Relaxed structures: Fm-3m Al(100) on Fm-3m VN(100)

5 cells of Al(100) on 5 of VN(100), with [03-1] along [01-3]; the film is strained by +3.1% and +3.1% in the plane and −2.9% along its normal. The learned potential PET-MAD placed the film on the substrate, for up to three pairs of terminations. DFT then relaxed up to 6 Å on each side of the interface, with the rest of the substrate held and the rest of the film rigid, and the same atoms of each slab alone.

The interface (Al30N30V30), relaxed in r2SCAN+rVV10:
90
Lattice="2.8987 5.7975 0 -5.7975 2.8987 0 0 0 35.84" pbc="T T F"
N -5.793 2.902 6.803
N -2.894 2.902 6.803
N 0.005 2.902 6.803
N -2.894 5.801 6.803
N 0.005 5.801 6.803
V -1.449 1.45 7.051
V -4.348 4.349 7.051
V -1.449 4.349 7.051
V 1.45 4.349 7.051
V -1.449 7.248 7.051
V -2.897 2.895 8.853
V 0.002 2.895 8.853
V -2.897 5.794 8.853
V 0.002 5.794 8.853
V -2.897 8.693 8.853
N -1.445 1.447 8.964
N -4.344 4.346 8.964
N -1.445 4.346 8.964
N 1.453 4.346 8.964
N -1.445 7.245 8.964
N 0 0 10.999
V -1.449 1.449 10.999
N -2.899 2.899 10.999
N 0 2.899 10.999
V -4.348 4.348 10.999
V -1.449 4.348 10.999
V 1.449 4.348 10.999
N -2.899 5.798 10.999
N 0 5.798 10.999
V -1.449 7.247 10.999
V -2.881 2.717 12.945
V -5.726 2.873 12.96
V 0.163 2.92 12.964
N -1.446 4.337 12.981
V -3.105 5.787 12.962
V -0.011 5.995 12.957
N -1.349 1.454 13.079
N -4.308 4.255 13.08
N 1.429 4.445 13.074
N -1.528 7.199 13.068
N -2.87 2.849 15.047
N -0.018 5.786 15.031
N -2.901 5.851 15.038
N -5.75 2.89 15.109
N 0.012 2.879 15.063
V -1.543 4.333 15.059
V -4.27 4.343 15.229
V 1.438 4.396 15.236
V -1.406 1.362 15.271
V -1.402 7.267 15.26
V 0.086 2.862 17.017
V -2.941 3.041 17.042
N -1.404 4.364 17.03
V -2.94 5.699 17.023
V 0.126 5.818 17.005
V 2.788 5.836 17.118
N -1.467 1.554 17.35
N -4.398 4.314 17.309
N 1.459 4.32 17.337
N -1.444 7.203 17.29
Al -1.281 6.548 19.185
Al -1.524 2.284 19.27
Al 0.743 4.259 19.292
Al -3.341 4.555 19.444
Al -5.687 2.985 19.81
Al 0.428 2.204 21.338
Al -1.324 4.411 21.308
Al 0.872 6.174 21.333
Al -3.567 2.611 21.354
Al -3.1 6.656 21.36
Al -5.689 2.974 23.198
Al -1.598 2.384 23.297
Al 0.693 4.155 23.307
Al -3.363 4.664 23.297
Al -1.08 6.426 23.306
Al 0.401 2.092 25.226
Al -3.658 2.672 25.226
Al -1.339 4.411 25.226
Al 0.98 6.15 25.226
Al -3.078 6.73 25.226
Al -1.628 2.381 27.188
Al -5.686 2.961 27.188
Al 0.691 4.12 27.188
Al -3.367 4.7 27.188
Al -1.048 6.439 27.188
Al 0.401 2.09 29.168
Al -3.657 2.67 29.168
Al -1.338 4.409 29.168
Al 0.981 6.148 29.168
Al -3.078 6.728 29.168

The strained slab of Fm-3m Al(100) alone (Al30), relaxed in r2SCAN+rVV10:
30
Lattice="2.8987 5.7975 0 -5.7975 2.8987 0 0 0 23.04" pbc="T T F"
Al -1.492 2.307 6.595
Al -5.551 2.887 6.595
Al 0.827 4.046 6.595
Al -3.232 4.626 6.595
Al -0.913 6.365 6.595
Al 0.536 2.017 8.576
Al -3.522 2.597 8.576
Al -1.203 4.336 8.576
Al 1.116 6.076 8.576
Al -2.942 6.655 8.576
Al -1.493 2.309 10.534
Al -5.551 2.889 10.534
Al 0.826 4.048 10.534
Al -3.232 4.628 10.534
Al -0.913 6.367 10.534
Al 0.536 2.02 12.504
Al -3.522 2.6 12.504
Al -1.203 4.339 12.504
Al 1.116 6.078 12.504
Al -2.943 6.658 12.504
Al -1.493 2.309 14.465
Al -5.551 2.889 14.465
Al 0.826 4.048 14.465
Al -3.232 4.628 14.465
Al -0.913 6.367 14.465
Al 0.536 2.018 16.445
Al -3.522 2.598 16.445
Al -1.203 4.337 16.445
Al 1.116 6.077 16.445
Al -2.942 6.656 16.445
